Relaxed point defects in SbCa2Ag3O6 (C2/m)

Each is one defect in a periodic cell, named by the atoms that it adds and removes. Nearby atoms may have rearranged, and its site needn't be the most stable one. Unless it was free, the lattice is the bulk crystal's, which may come from another functional.

One O vacancy (Ag12Ca8O23Sb4, charge +2), loosely relaxed in r2SCAN:
47
Lattice="-4.9285 5.097 6.2699 -4.9285 -5.097 6.2699 6.7694 5.097 6.1775" pbc="T T T"
Ag -1.122 1.51 3.072
O -1.184 1.496 5.133
O 1.74 3.67 5.142
O -1.083 -1.409 5.151
O -3.708 0.011 5.192
O -4.045 -3.675 5.29
O -4.021 3.728 5.309
Ca 0.946 1.708 6.149
Sb -2 0.026 6.217
Ca -1.923 3.325 6.169
Ca -4.919 -1.667 6.298
Ca 3.768 3.388 6.273
O -2.787 -1.483 7.274
O -0.308 0.086 7.252
O -2.847 1.501 7.302
O 0.082 3.621 7.28
O -5.702 3.689 7.324
O 2.597 5.158 7.265
Ag -2.971 -1.449 9.349
Ag -0.207 0.046 9.277
Ag -0.046 3.639 9.335
Ag 2.813 5.183 9.319
Ag -5.936 -0.019 9.395
Ag -3.087 1.398 9.35
Ag 2.862 1.429 9.361
Ag -5.771 3.72 9.385
Ag -0.129 6.574 9.37
Ag -2.847 4.104 9.59
O -0.034 -0.015 11.321
O -3.26 1.538 11.414
O -0.234 3.646 11.395
O -0.263 6.618 11.436
O -5.76 -0.003 11.455
O -2.773 5.092 11.474
Sb 1.62 0.024 12.279
Ca -6.839 1.822 12.328
Ca -1.158 1.754 12.432
Ca 1.837 6.805 12.435
Sb -4.035 0.025 12.494
Sb -1.069 5.118 12.494
Ca -3.99 3.437 12.677
O 1.005 1.461 13.461
O 0.651 5.122 13.521
O -4.916 1.47 13.57
O -1.849 3.623 13.59
O -1.926 6.573 13.577
Ag -1.936 3.617 15.657

One O vacancy (Ag12Ca8O23Sb4, charge +1, atomic moments summing to 0.6 μB), relaxed in r2SCAN:
47
Lattice="-4.9285 5.097 6.2699 -4.9285 -5.097 6.2699 6.7694 5.097 6.1775" pbc="T T T"
Ag -1.001 1.468 3.117
O 1.734 3.648 5.148
O -1.124 -1.447 5.192
O -3.692 0.008 5.196
O -1.148 1.471 5.168
O -4.026 -3.673 5.277
O -4.041 3.65 5.272
Ca 0.952 1.692 6.194
Ca -1.94 3.337 6.156
Ca 3.802 3.381 6.217
Sb -1.996 0.018 6.254
O -5.759 -3.611 7.336
O -2.824 -1.469 7.302
O -0.296 0.041 7.296
O -2.832 1.512 7.299
O 0.067 3.621 7.269
O 2.612 5.115 7.266
O -5.777 3.605 7.352
Ag -0.111 0.028 9.34
Ag -0.187 3.628 9.321
Ag -3.114 4.736 9.255
Ag 2.841 5.142 9.32
Ag -3.009 -1.401 9.361
Ag -5.94 0.003 9.385
Ag 2.891 1.423 9.358
Ag -3.024 1.577 9.367
Ag -5.864 3.622 9.412
Ag -0.124 6.556 9.355
O 0.107 -0.011 11.395
O -3.212 1.513 11.434
O -0.247 3.616 11.39
O -2.779 5.072 11.399
O -0.26 6.583 11.412
O -5.75 0.021 11.451
Sb 1.759 -0.01 12.429
Ca -6.867 1.787 12.442
Ca 1.844 3.41 12.438
Ca 1.834 6.782 12.447
Sb -4.024 0.016 12.493
Ca -1.115 1.717 12.455
Sb -1.088 5.09 12.46
Ca -3.982 3.423 12.578
O 0.629 5.09 13.505
O -4.874 1.475 13.568
O -1.883 3.614 13.566
O -1.919 6.555 13.556
Ag -2.008 3.61 15.633

One Ag vacancy (Ag11Ca8O24Sb4, charge -1), relaxed in r2SCAN:
47
Lattice="-4.9285 5.097 6.2699 -4.9285 -5.097 6.2699 6.7694 5.097 6.1775" pbc="T T T"
O -4.062 -3.621 5.18
O -1.167 -1.485 5.175
O -3.744 -0.029 5.227
O -1.191 1.457 5.186
O 1.77 3.628 5.15
Ca 0.878 1.685 6.122
Sb -1.99 0.027 6.22
Ca -2.001 3.363 6.165
Ca 3.848 3.389 6.214
Sb 0.933 5.09 6.228
Sb -4.94 -5.069 6.292
Ca -4.928 -1.735 6.346
Ca -4.925 1.701 6.267
O -5.737 -3.641 7.327
O -2.8 -1.464 7.309
O -0.274 -0.025 7.295
O -2.867 1.475 7.333
O -5.763 3.61 7.337
O 0.085 3.607 7.27
O -3.185 5.067 7.284
O 2.624 5.073 7.297
Ag -0.081 -0.031 9.344
Ag 2.853 1.498 9.303
Ag -0.079 3.612 9.344
Ag -2.957 5.025 9.33
Ag -0.079 6.564 9.345
Ag -2.927 -1.421 9.366
Ag -5.929 0.097 9.391
Ag -3.01 1.496 9.388
Ag -5.929 3.688 9.391
Ag 2.801 5.026 9.358
O -5.695 0.018 11.443
O 0.114 -0.024 11.393
O -0.244 3.608 11.418
O -2.781 5.073 11.392
O -0.257 6.571 11.402
O 2.64 8.731 11.381
O -3.135 1.469 11.455
Ca -6.931 1.701 12.515
Ca -4.007 3.39 12.474
Sb -1.091 5.09 12.462
Ca -1.035 1.687 12.567
O -1.93 3.628 13.539
O 0.608 5.114 13.516
O -1.952 6.565 13.506
O -4.829 1.474 13.558
Ag -2.159 3.679 15.594

One Ca vacancy (Ag12Ca7O24Sb4, charge -2), relaxed in r2SCAN:
47
Lattice="-4.9285 5.097 6.2699 -4.9285 -5.097 6.2699 6.7694 5.097 6.1775" pbc="T T T"
Ag -0.959 1.39 3.145
O -4.048 -3.834 5.149
O -3.591 0.088 5.14
O -1.137 -1.473 5.169
O -1.113 1.506 5.196
O 1.748 3.675 5.166
Sb -1.982 0.007 6.246
Ca 0.92 1.757 6.225
Ca -2.005 3.405 6.206
Ca 3.848 3.407 6.241
Ca -4.928 1.521 6.272
Sb -4.927 5.016 6.269
O -0.24 0.053 7.275
O -2.797 1.504 7.318
O -5.737 3.49 7.316
O 0.093 3.676 7.282
O -3.207 5.032 7.329
O 2.637 5.157 7.256
O -5.805 -3.833 7.387
O -2.665 -1.437 7.378
Ag -0.069 -0.04 9.332
Ag 2.802 1.39 9.301
Ag -0.126 3.706 9.332
Ag 2.915 5.154 9.301
Ag -0.109 6.627 9.345
Ag -2.962 -1.393 9.385
Ag -6.001 0.056 9.419
Ag -2.978 1.528 9.372
Ag -5.905 3.559 9.377
Ag -3.017 5.057 9.385
O -0.423 3.664 11.34
O 0.121 -0.063 11.387
O -3.144 1.521 11.434
O -2.845 5.154 11.442
O -0.289 6.604 11.4
O 2.652 8.586 11.4
O -5.722 0.06 11.463
Sb -4.006 0.063 12.494
Ca -7.07 1.771 12.527
Ca -0.944 1.772 12.46
Ca -4.006 3.418 12.492
Sb -1.104 5.106 12.473
O -1.949 3.625 13.548
O -1.973 6.606 13.521
O -4.869 1.522 13.553
O 0.503 5.187 13.581
Ag -2.111 3.559 15.61

One Sb vacancy (Ag12Ca8O24Sb3, charge -5), relaxed in r2SCAN:
47
Lattice="-4.9285 5.097 6.2699 -4.9285 -5.097 6.2699 6.7694 5.097 6.1775" pbc="T T T"
Ag -1.137 1.647 3.217
O -3.867 -3.163 4.985
O -3.863 3.16 4.984
O -3.69 -0.001 5.247
O 1.721 3.598 5.176
O -1.123 -1.453 5.254
O -1.123 1.452 5.257
Ca 0.92 1.707 6.222
Ca -2.1 3.44 6.218
Ca 3.94 3.439 6.227
Sb 0.919 5.095 6.221
Sb -2.005 -0.001 6.27
O -0.259 -0.002 7.272
O 0.119 3.598 7.267
O 2.597 5.095 7.291
O -2.809 -1.468 7.353
O -2.809 1.464 7.354
O -2.717 5.097 7.468
Ag 2.975 1.641 9.229
Ag -0.251 -0.002 9.305
Ag -0.097 3.615 9.314
Ag -0.096 6.574 9.313
Ag -2.993 -1.479 9.399
Ag -5.968 -0.006 9.358
Ag -2.992 1.478 9.4
Ag -2.837 5.098 9.408
Ag 2.878 5.098 9.355
Ag -6.065 3.453 9.483
O -0.373 -0.001 11.245
O -5.687 -0.002 11.421
O -3.208 1.495 11.446
O -0.28 3.629 11.36
O -2.829 5.096 11.44
O -0.28 6.561 11.36
Ca 1.84 3.318 12.447
Sb -1.084 5.095 12.444
Ca 1.84 6.874 12.444
Ca -7.03 1.655 12.484
Ca -0.989 1.654 12.497
Ca -4.01 3.387 12.49
O -4.81 1.495 13.536
O -1.967 3.641 13.457
O 0.601 5.096 13.466
O -1.966 6.547 13.458
O 0.774 1.936 13.73
O 0.778 8.259 13.726
Ag -1.953 3.451 15.496

One Sb vacancy (Ag12Ca8O24Sb3, charge -4, atomic moments summing to 0.9 μB), relaxed in r2SCAN:
47
Lattice="-4.9285 5.097 6.2699 -4.9285 -5.097 6.2699 6.7694 5.097 6.1775" pbc="T T T"
Ag -1.204 1.657 3.209
O -3.861 -3.192 4.989
O -3.858 3.186 4.987
O -1.138 -1.46 5.235
O -3.701 -0.001 5.224
O -1.137 1.458 5.237
O 1.713 3.6 5.167
Ca 0.92 1.707 6.222
Ca 3.924 3.445 6.176
Sb 0.919 5.095 6.221
Sb -2.014 -0.001 6.256
Ca -2.084 3.442 6.266
O -2.822 -1.462 7.343
O -0.272 -0.001 7.251
O -2.822 1.459 7.343
O 0.126 3.599 7.276
O 2.608 5.096 7.274
O -2.746 5.094 7.491
Ag 3.044 1.655 9.236
Ag -0.26 -0.001 9.281
Ag -0.095 3.622 9.321
Ag 2.86 5.098 9.335
Ag -0.095 6.566 9.321
Ag -2.994 -1.472 9.391
Ag -5.95 -0.004 9.377
Ag -2.994 1.472 9.392
Ag -2.83 5.095 9.431
Ag -6.134 3.439 9.477
O -0.343 0.001 11.222
O -5.698 -0.001 11.438
O -3.216 1.496 11.437
O -0.267 3.635 11.37
O -0.267 6.557 11.37
O -2.817 5.096 11.462
Ca -1.006 1.653 12.448
Ca 1.84 3.328 12.446
Ca 1.84 6.863 12.445
Ca -7.013 1.65 12.536
Ca -4.01 3.387 12.491
Sb -1.076 5.095 12.457
O -4.803 1.495 13.546
O -1.952 3.636 13.476
O 0.612 5.095 13.489
O -1.951 6.555 13.477
O 0.769 1.908 13.726
O 0.772 8.287 13.723
Ag -1.885 3.438 15.504

One interstitial O atom (Ag12Ca8O25Sb4, charge -2), loosely relaxed in r2SCAN:
49
Lattice="-4.9285 5.097 6.2699 -4.9285 -5.097 6.2699 6.7694 5.097 6.1775" pbc="T T T"
Ag -0.879 1.392 3.168
O -1.252 -1.559 5.138
O -3.711 0.006 5.137
O 1.686 3.593 5.14
O -1.089 1.416 5.212
O -3.985 -3.682 5.326
Ca 3.833 3.385 6.031
Ca -1.985 3.393 6.062
Sb -2.016 -0.046 6.212
Sb -4.917 5.076 6.31
Ca 0.92 1.722 6.752
O -2.812 1.486 7.236
O -0.076 3.815 7.183
O 2.617 5.058 7.199
O -2.952 -1.473 7.271
O -0.382 -0.219 7.271
O -5.724 -3.619 7.381
O -3.205 4.974 7.36
O 0.926 1.804 8.948
Ag -3.037 -1.476 9.346
Ag -5.95 0.167 9.31
Ag -2.896 1.486 9.306
Ag -0.278 3.621 9.312
Ag 2.824 5.003 9.255
Ag -0.005 6.536 9.269
Ag -0.161 -0.113 9.399
Ag 3.098 1.597 9.39
Ag -6.079 3.487 9.352
Ag -2.953 5.102 9.413
O -0.175 6.548 11.322
O -5.731 0.134 11.354
O -3.108 1.485 11.368
O -0.342 3.616 11.431
O 2.638 8.707 11.366
O 0.135 0.026 11.5
O -2.813 5.234 11.476
Ca 1.815 3.35 12.277
Ca -4.001 3.44 12.336
Sb -4.023 0.035 12.411
Sb -1.067 5.127 12.45
Ca 1.85 6.78 12.433
Ca -1.079 1.712 12.547
Ca -6.921 1.683 12.657
O 0.687 5.039 13.443
O -4.749 1.568 13.483
O -1.971 3.676 13.533
O -1.681 6.64 13.514
O 0.992 8.667 13.496
Ag -2.199 3.741 15.576

One interstitial O atom (Ag12Ca8O25Sb4, charge -1, atomic moments summing to 0.9 μB), relaxed in r2SCAN:
49
Lattice="-4.9285 5.097 6.2699 -4.9285 -5.097 6.2699 6.7694 5.097 6.1775" pbc="T T T"
Ag -0.883 1.425 3.15
O -3.705 0.02 5.148
O -1.247 -1.55 5.15
O -1.086 1.424 5.204
O 1.673 3.579 5.16
O -3.99 -3.712 5.262
Ca -2.007 3.388 6.056
Ca 3.83 3.38 6.065
Sb -2.008 -0.033 6.219
Ca -4.927 1.671 6.292
Sb -4.924 5.064 6.297
Ca 0.924 1.736 6.685
O -0.093 3.794 7.21
O 2.607 5.056 7.213
O -2.937 -1.469 7.279
O -0.354 -0.162 7.281
O -2.803 1.489 7.256
O -3.215 4.984 7.347
O -5.712 -3.615 7.352
O 1.044 2.011 9
Ag -5.932 0.072 9.317
Ag -2.939 1.46 9.316
Ag -0.257 3.721 9.286
Ag 2.847 5.085 9.267
Ag -0.001 6.594 9.292
Ag -3.077 -1.492 9.356
Ag -0.133 -0.039 9.384
Ag -6.04 3.547 9.368
Ag -2.992 5.118 9.405
O -0.193 6.543 11.343
O -5.732 0.112 11.365
O -3.125 1.474 11.372
O -0.338 3.604 11.378
O 2.616 8.679 11.361
O 0.131 0.016 11.473
O -2.81 5.224 11.468
Ca 1.831 3.342 12.252
Ca -4.008 3.431 12.349
Sb -4.027 0.03 12.425
Sb -1.07 5.102 12.443
Ca -1.08 1.697 12.535
Ca -6.929 1.681 12.654
O 0.669 5.002 13.445
O -4.765 1.551 13.502
O -1.961 3.646 13.516
O -1.714 6.598 13.543
O 0.978 8.677 13.505
Ag -2.185 3.64 15.568
Ag -1.831 6.545 15.636

One interstitial Ag atom (Ag13Ca8O24Sb4, charge +1), loosely relaxed in r2SCAN:
49
Lattice="-4.9285 5.097 6.2699 -4.9285 -5.097 6.2699 6.7694 5.097 6.1775" pbc="T T T"
Ag -1.057 1.405 3.107
O -1.163 -1.514 5.183
O -3.719 -0.058 5.191
O -1.181 1.433 5.18
O 1.777 3.642 5.174
Ca 0.938 1.692 6.134
Sb -2.017 -0.05 6.222
Ca -2.006 3.388 6.172
Ca -4.932 -1.739 6.342
Ca 3.834 3.38 6.325
Sb -4.924 5.045 6.268
O -2.824 -1.492 7.332
O -0.299 -0.013 7.31
O -2.859 1.452 7.304
O -5.713 3.552 7.345
O 0.116 3.631 7.307
O -3.211 5.047 7.299
O 2.635 5.16 7.262
Ag -1.093 1.788 8.829
Ag 2.794 1.406 9.334
Ag -3.686 1.491 9.34
Ag 2.891 5.161 9.311
Ag -2.942 -1.411 9.393
Ag 0.095 -0.514 9.355
Ag -6.048 -0.041 9.397
Ag -5.875 3.57 9.399
Ag 0.184 3.972 9.373
Ag -3.002 5.006 9.351
Ag -0.116 6.715 9.353
O 2.688 8.687 11.341
O 0.14 -0.125 11.401
O -5.72 -0.013 11.442
O 2.646 1.447 11.393
O -3.223 1.487 11.405
O -0.187 3.665 11.377
O -2.786 5.063 11.403
O -0.296 6.604 11.409
Ca -1.068 1.681 12.34
Ca 1.823 6.769 12.355
Sb -4.005 0.019 12.492
Ca -6.947 1.675 12.519
Ca -3.997 3.383 12.494
Sb -1.088 5.091 12.462
O 0.968 1.409 13.496
O -1.878 3.569 13.491
O 0.613 5.109 13.515
O -1.964 6.525 13.545
O -4.864 1.479 13.57
Ag -2.036 3.554 15.552

One interstitial Ca atom (Ag12Ca9O24Sb4, charge +2), loosely relaxed in r2SCAN:
49
Lattice="-4.9285 5.097 6.2699 -4.9285 -5.097 6.2699 6.7694 5.097 6.1775" pbc="T T T"
Ag -1.279 -1.417 3.117
Ag -1.277 1.422 3.119
O 1.839 3.701 4.914
O -4.037 -3.626 5.23
O -1.196 -1.481 5.193
O -3.687 0.001 5.176
O -1.196 1.482 5.195
O -4.036 3.627 5.229
Ca -4.895 -1.695 6.227
Sb -2.002 0 6.248
Ca -4.895 1.697 6.228
Ca 0.954 1.696 6.214
Ca 3.882 3.374 6.17
Ca -1.962 3.387 6.307
Sb -4.894 5.098 6.282
O 0.184 3.621 7.219
O 2.669 5.098 7.177
O -0.267 -0.001 7.31
O -5.747 -3.619 7.358
O -5.747 3.619 7.358
O -3.191 5.097 7.367
O -2.804 -1.408 7.472
O -2.804 1.406 7.474
Ag -3.822 -2.458 9.307
Ag 0.528 -0.007 9.278
Ag 2.981 1.5 9.333
Ag -3.828 2.458 9.307
Ag 0.038 3.654 9.297
Ag 2.815 5.098 9.27
Ag 0.037 6.544 9.297
Ag -5.926 -0.001 9.369
Ca -2.323 0.001 9.381
Ag -2.928 5.097 9.388
O -3.09 1.398 11.182
O -5.703 0.001 11.414
O 0.189 0 11.363
O -0.212 3.63 11.359
O -2.763 5.099 11.416
O -0.212 6.566 11.358
Sb -3.96 0 12.397
Ca -1.046 1.724 12.439
Sb -1.033 5.098 12.449
Ca -3.974 3.402 12.48
Ca -6.891 1.711 12.576
O -4.744 1.478 13.488
O -1.872 3.622 13.521
O 0.674 5.097 13.498
O -1.872 6.573 13.523
Ag -1.945 3.594 15.602

One interstitial Ca atom (Ag12Ca9O24Sb4, charge +1, atomic moments summing to 0.7 μB), relaxed in r2SCAN:
49
Lattice="-4.9285 5.097 6.2699 -4.9285 -5.097 6.2699 6.7694 5.097 6.1775" pbc="T T T"
Ag -1.295 -1.435 3.108
Ag -1.292 1.44 3.109
O 1.84 3.701 4.926
O -4.037 -3.616 5.221
O -1.199 -1.485 5.191
O -3.696 0.001 5.187
O -1.199 1.486 5.193
O -4.037 3.618 5.221
Ca -4.892 -1.697 6.248
Sb -2 0 6.247
Ca -4.892 1.698 6.248
Ca 0.955 1.698 6.194
Ca 3.881 3.377 6.161
Ca -1.964 3.385 6.314
Sb -4.897 5.098 6.269
O 0.186 3.615 7.228
O 2.671 5.097 7.188
O -5.76 -3.623 7.341
O -0.255 -0.001 7.298
O -5.76 3.623 7.341
O -3.195 5.097 7.344
O -2.801 -1.407 7.482
O -2.801 1.406 7.484
Ag -3.816 -2.478 9.302
Ag 0.539 -0.005 9.263
Ag 2.985 1.534 9.328
Ag -3.819 2.478 9.301
Ag 0.04 3.636 9.304
Ag 2.82 5.099 9.278
Ag 0.04 6.562 9.304
Ag -5.94 0 9.386
Ca -2.345 0 9.383
Ag -2.907 5.097 9.381
O -3.089 1.397 11.195
O 0.185 0 11.349
O -5.711 0.001 11.44
O -0.202 3.628 11.365
O -2.748 5.098 11.425
O -0.201 6.567 11.365
Sb -3.958 0 12.403
Ca -1.047 1.72 12.431
Ca -3.972 3.399 12.462
Sb -1.03 5.097 12.455
Ca -6.893 1.712 12.583
O -4.742 1.483 13.496
O -1.873 3.613 13.518
O 0.669 5.097 13.502
O -1.873 6.581 13.519
Ag -1.942 3.564 15.597

One interstitial Sb atom (Ag12Ca8O24Sb5, charge +3), loosely relaxed in r2SCAN:
49
Lattice="-4.9285 5.097 6.2699 -4.9285 -5.097 6.2699 6.7694 5.097 6.1775" pbc="T T T"
Ag -1.225 1.448 3.01
O -1.292 1.509 5.061
O 1.871 3.744 5.102
O -4.061 -3.603 5.239
O -1.126 -1.407 5.245
O -3.764 0.01 5.233
Ca 0.938 1.72 5.252
Sb -2.041 0.071 6.194
Ca -2.029 3.394 6.208
Ca -4.918 -1.69 6.333
Ca -4.962 1.72 6.313
Ca 3.855 3.426 6.349
O -0.115 0.287 7.235
O 2.644 1.479 7.235
O -2.73 -1.4 7.333
O -2.798 1.511 7.322
O 0.241 3.312 7.25
O -3.21 5.063 7.291
O 2.618 5.115 7.317
O -5.739 3.628 7.392
Sb 0.91 1.661 8.313
Ag -2.926 -1.264 9.339
Ag -3.035 4.855 9.296
Ag -0.148 -0.728 9.431
Ag -3.025 1.605 9.378
Ag -5.913 3.621 9.443
Ag -0.375 3.876 9.363
Ag 2.8 5.144 9.365
Ag -0.075 6.6 9.43
Ag -5.853 -0.023 9.452
O -2.769 4.946 11.335
O 0.121 -0.045 11.426
O -3.192 1.536 11.446
O -0.21 3.66 11.445
O 2.642 8.703 11.374
O -5.657 -0.057 11.523
O -0.377 6.614 11.49
Sb 1.837 -0.003 12.441
Ca -1.069 1.707 12.422
Sb -3.941 0.033 12.488
Ca -4.015 3.383 12.55
Sb -1.129 5.062 12.474
Ca -6.922 1.706 12.601
O 0.996 1.486 13.47
O -4.841 1.393 13.642
O -1.953 3.642 13.57
O 0.511 5.19 13.606
Ag -2.112 3.633 15.611
Ag -1.418 6.585 15.714

O in place of one Ag atom (Ag11Ca8O25Sb4, charge +1), loosely relaxed in r2SCAN:
48
Lattice="-4.9285 5.097 6.2699 -4.9285 -5.097 6.2699 6.7694 5.097 6.1775" pbc="T T T"
Ag -1.032 -1.272 3.134
O -1.043 0.969 3.651
O -1.116 1.353 5.024
O -4.048 -3.612 5.162
O -1.212 -1.49 5.16
O -3.729 0 5.225
O 1.756 3.619 5.162
Ca 0.965 1.711 6.234
Ca -2.014 3.432 6.155
Ca 3.863 3.418 6.174
Sb -2.05 -0.068 6.278
Ca -4.931 1.716 6.29
O -0.313 0.016 7.238
O -5.731 -3.621 7.292
O -2.839 -1.509 7.347
O -2.758 1.505 7.254
O 0.054 3.619 7.257
O -3.189 5.057 7.273
O 2.618 5.072 7.29
O -5.75 3.666 7.379
Ag -0.098 -0.012 9.314
Ag -2.922 1.487 9.348
Ag 2.926 1.49 9.305
Ag -0.124 3.642 9.329
Ag -2.968 5.099 9.329
Ag 2.811 5.058 9.344
Ag -0.05 6.563 9.333
Ag -2.977 -1.443 9.395
Ag -5.923 0.092 9.373
O -5.697 0.027 11.419
O 0.128 0 11.366
O -3.139 1.465 11.414
O -0.275 3.616 11.401
O -2.785 5.127 11.393
O -0.231 6.58 11.384
O 2.619 8.735 11.365
Sb 1.832 0.049 12.441
Ca -3.989 3.397 12.425
Sb -1.082 5.109 12.447
Sb -3.996 0.004 12.485
Ca -6.927 1.675 12.536
Ca 1.811 3.368 12.473
Ca -1.053 1.701 12.568
O -4.814 1.49 13.548
O -1.949 3.667 13.542
O 0.621 5.117 13.507
O -1.891 6.597 13.519
Ag -2.205 3.722 15.582

O in place of one Ag atom (Ag11Ca8O25Sb4, charge -1), loosely relaxed in r2SCAN:
48
Lattice="-4.9285 5.097 6.2699 -4.9285 -5.097 6.2699 6.7694 5.097 6.1775" pbc="T T T"
Ag -1.047 -0.979 3.149
O -1.193 -1.468 5.201
O -3.72 0.037 5.244
O -1.144 1.438 5.234
O 1.776 3.623 5.165
Ca -1.969 3.341 6.143
Ca 0.902 1.686 6.167
Sb -4.885 5.039 6.235
Sb 0.923 5.09 6.231
Sb -1.972 0.03 6.268
Ca -4.919 1.698 6.338
Ca 3.857 3.413 6.267
O -5.574 -3.581 7.345
O -2.835 -1.46 7.32
O -0.256 -0.045 7.341
O -5.713 3.629 7.327
O 0.066 3.608 7.27
O -3.163 5.043 7.255
O 2.576 5.05 7.318
O -2.841 1.486 7.367
O 5.082 6.255 8.264
Ag 2.818 1.448 9.314
Ag -0.099 3.608 9.339
Ag -2.956 5.038 9.312
Ag -2.956 -1.437 9.378
Ag -5.92 0.016 9.383
Ag -0.068 -0.013 9.385
Ag -2.953 1.487 9.42
Ag 2.798 5.108 9.374
Ag -0.064 6.576 9.353
O 2.677 8.672 11.336
O -5.697 0.024 11.435
O 0.137 0.021 11.444
O 2.674 1.468 11.386
O -0.25 3.608 11.412
O -2.775 5.105 11.373
O -0.239 6.589 11.419
O -3.117 1.465 11.478
Ca -4.017 3.394 12.429
Ca 1.862 3.437 12.407
Ca -6.926 1.714 12.52
Sb -1.09 5.098 12.452
Ca -1.049 1.692 12.667
O -1.967 3.657 13.505
O 0.611 5.08 13.511
O -1.925 6.571 13.522
O -4.843 1.482 13.556
Ag -2.124 3.609 15.552

O in place of one Ca atom (Ag12Ca7O25Sb4, charge -2), loosely relaxed in r2SCAN:
48
Lattice="-4.9285 5.097 6.2699 -4.9285 -5.097 6.2699 6.7694 5.097 6.1775" pbc="T T T"
Ag -1.068 2.156 3.336
O -1.118 -1.432 5.098
O -3.55 0.092 5.083
O 1.773 3.697 5.14
O -4.007 3.443 5.159
O -1.088 1.563 5.275
Sb -1.962 0.015 6.216
Ca 0.954 1.776 6.223
Ca 3.87 3.427 6.228
Ca -1.956 3.414 6.31
O -0.218 0.047 7.232
O -5.681 3.447 7.243
O 2.666 5.198 7.212
O -2.63 -1.436 7.338
O -2.814 1.482 7.306
O 0.156 3.703 7.272
O -3.212 5.076 7.283
O 5.732 5.949 7.408
O -5.838 -2.734 7.572
Ag 2.95 5.196 9.25
Ag -2.974 -1.405 9.347
Ag -0.046 -0.102 9.27
Ag 2.806 1.38 9.272
Ag -2.992 1.514 9.346
Ag -5.851 3.656 9.31
Ag -0.082 3.762 9.303
Ag -3.006 5.107 9.339
Ag -0.099 6.682 9.3
Ag -5.991 0.034 9.398
O 0.172 -0.104 11.311
O 2.686 1.281 11.308
O -0.428 3.698 11.284
O -3.118 1.541 11.397
O -2.832 5.205 11.39
O -0.274 6.632 11.357
O -5.711 0.064 11.457
Sb 1.902 10.018 12.328
Ca -0.906 1.801 12.415
Ca -3.99 3.442 12.411
Sb -1.094 5.135 12.431
Ca 1.863 6.581 12.388
Sb -3.98 0.091 12.461
Ca -7.055 1.796 12.459
O -4.857 1.554 13.506
O -1.969 3.662 13.475
O -1.947 6.631 13.499
O 0.498 5.233 13.554
Ag -1.999 3.52 15.535

O in place of one Ca atom (Ag12Ca7O25Sb4, charge -1, atomic moments summing to 0.9 μB), loosely relaxed in r2SCAN:
48
Lattice="-4.9285 5.097 6.2699 -4.9285 -5.097 6.2699 6.7694 5.097 6.1775" pbc="T T T"
Ag -1.105 2.219 3.289
O -1.118 -1.425 5.098
O -3.549 0.112 5.069
O 1.769 3.692 5.122
O -1.093 1.579 5.221
O -3.999 3.438 5.158
Sb -1.964 0.025 6.204
Ca 0.963 1.766 6.195
Ca 3.866 3.41 6.214
Ca -1.953 3.409 6.351
O -0.229 0.078 7.228
O 2.672 5.185 7.204
O -2.634 -1.424 7.332
O -2.815 1.483 7.304
O -5.689 3.487 7.251
O 0.168 3.684 7.273
O -3.222 5.087 7.29
O 5.747 6.033 7.419
O -5.812 -2.684 7.547
Ag 2.956 5.184 9.241
Ag -2.955 -1.385 9.338
Ag -0.052 -0.028 9.278
Ag 2.803 1.366 9.271
Ag -2.992 1.513 9.343
Ag -5.859 3.667 9.313
Ag -0.059 3.734 9.314
Ag -2.999 5.071 9.346
Ag -0.101 6.641 9.308
Ag -6.014 0.021 9.417
O 0.181 -0.084 11.332
O 2.688 1.283 11.304
O -0.387 3.68 11.306
O -5.724 0.042 11.45
O -3.142 1.534 11.392
O -2.82 5.169 11.395
O -0.264 6.607 11.371
Sb 1.917 10.015 12.32
Ca -0.955 1.784 12.379
Ca -4.003 3.435 12.441
Sb -1.087 5.112 12.437
Ca 1.862 6.581 12.4
Sb -3.983 0.075 12.463
Ca -7.054 1.801 12.468
O -4.866 1.527 13.511
O -1.958 3.639 13.49
O -1.945 6.607 13.506
O 0.502 5.221 13.59
Ag -2.009 3.523 15.542

O in place of one Sb atom (Ag12Ca8O25Sb3, charge -1, atomic moments summing to 1.8 μB), loosely relaxed in r2SCAN:
48
Lattice="-4.9285 5.097 6.2699 -4.9285 -5.097 6.2699 6.7694 5.097 6.1775" pbc="T T T"
O -0.287 0.006 0.642
Ag -1.127 1.456 3.172
O -3.866 -3.22 5.022
O -3.865 3.212 5.028
O -1.166 -1.476 5.223
O -3.749 -0.004 5.224
O -1.17 1.468 5.223
O 1.671 3.592 5.169
Ca 3.809 3.43 6.078
Sb 0.89 5.089 6.245
Ca -4.926 -1.77 6.275
Sb -2.041 -0.004 6.254
Ca 0.905 1.699 6.271
Ca -4.927 1.755 6.27
Ca -2.049 3.408 6.279
O -0.311 -0.004 7.243
O -2.866 -1.47 7.338
O -2.87 1.458 7.341
O 0.092 3.606 7.318
O 2.609 5.091 7.26
O -2.88 5.096 7.533
Ag -0.317 -0.004 9.257
Ag 3.03 1.663 9.266
Ag 2.808 5.094 9.328
Ag -3.052 -1.467 9.389
Ag -5.93 -0.016 9.424
Ag -3.057 1.455 9.391
Ag -0.063 3.617 9.368
Ag -6.026 3.676 9.447
Ag -0.069 6.563 9.367
Ag -2.813 5.093 9.487
O -0.359 -0.007 11.187
O -3.262 1.493 11.44
O -0.23 3.625 11.425
O -0.231 6.559 11.425
O -5.737 -0.01 11.478
O -2.786 5.09 11.512
Ca -1.119 1.657 12.346
Ca -6.975 1.677 12.538
Ca -4.022 3.386 12.549
Sb -1.053 5.091 12.504
O -1.886 3.599 13.521
O 0.65 5.091 13.541
O -1.888 6.584 13.519
O 0.9 1.22 13.556
O -4.839 1.475 13.587
O 0.891 9.013 13.56
Ag -1.891 3.417 15.539
